Relaxed crystal structures

CeOs4P12 (Im-3), relaxed in r2SCAN+rVV10:
{"group": "Im-3", "cell": {"a": 8.073}, "sites": [["Ce", "2a", 0, 0, 0], ["Os", "8c", 0.25, 0.25, 0.25], ["P", "24g", 0, 0.1432, 0.3554]]}

BaOs2P2 (I4/mmm), relaxed in r2SCAN+rVV10:
{"group": "I4/mmm", "cell": {"a": 4.044, "c": 12.149}, "sites": [["Ba", "2a", 0, 0, 0], ["Os", "4d", 0, 0.5, 0.25], ["P", "4e", 0, 0, 0.3446]]}

CaOs2P2 (I4/mmm), relaxed in r2SCAN+rVV10:
{"group": "I4/mmm", "cell": {"a": 4.075, "c": 9.633}, "sites": [["Ca", "2a", 0, 0, 0], ["Os", "4d", 0, 0.5, 0.25], ["P", "4e", 0, 0, 0.3684]]}

TiOsP2 (P21/m), relaxed in r2SCAN+rVV10:
{"group": "P2_1/m", "cell": {"a": 5.635, "b": 3.549, "c": 5.87, "beta": 89.13}, "sites": [["Os", "2e", -0.0079, 0.25, 0.202], ["Ti", "2e", 0.5055, 0.25, 0.2878], ["P", "2e", 0.1837, 0.25, 0.5807], ["P", "2e", 0.7322, 0.25, 0.8946]]}

OsP (Pnma), relaxed in r2SCAN+rVV10:
{"group": "Pnma", "cell": {"a": 5.567, "b": 3.266, "c": 6.132}, "sites": [["Os", "4c", -0.032, 0.25, 0.2072], ["P", "4c", 0.1888, 0.25, 0.5699]]}

NaOs2P2 (I4/mmm), relaxed in r2SCAN+rVV10:
{"group": "I4/mmm", "cell": {"a": 4.055, "c": 9.382}, "sites": [["Na", "2a", 0, 0, 0], ["Os", "4d", 0, 0.5, 0.25], ["P", "4e", 0, 0, 0.371]]}

KOs2P2 (I4/mmm), relaxed in r2SCAN+rVV10:
{"group": "I4/mmm", "cell": {"a": 3.963, "c": 12.606}, "sites": [["K", "2a", 0, 0, 0], ["Os", "4d", 0, 0.5, 0.25], ["P", "4e", 0, 0, 0.3469]]}

TiOsP (P4/nmm), relaxed in r2SCAN+rVV10:
{"group": "P4/nmm", "origin": 2, "cell": {"a": 3.796, "c": 6.03}, "sites": [["Os", "2a", 0.75, 0.25, 0], ["Ti", "2c", 0.25, 0.25, 0.67], ["P", "2c", 0.25, 0.25, 0.2551]]}

NaOs2P2 (I4/mmm), relaxed in r2SCAN:
{"group": "I4/mmm", "cell": {"a": 4.062, "c": 9.465}, "sites": [["Na", "2a", 0, 0, 0], ["Os", "4d", 0, 0.5, 0.25], ["P", "4e", 0, 0, 0.3699]]}
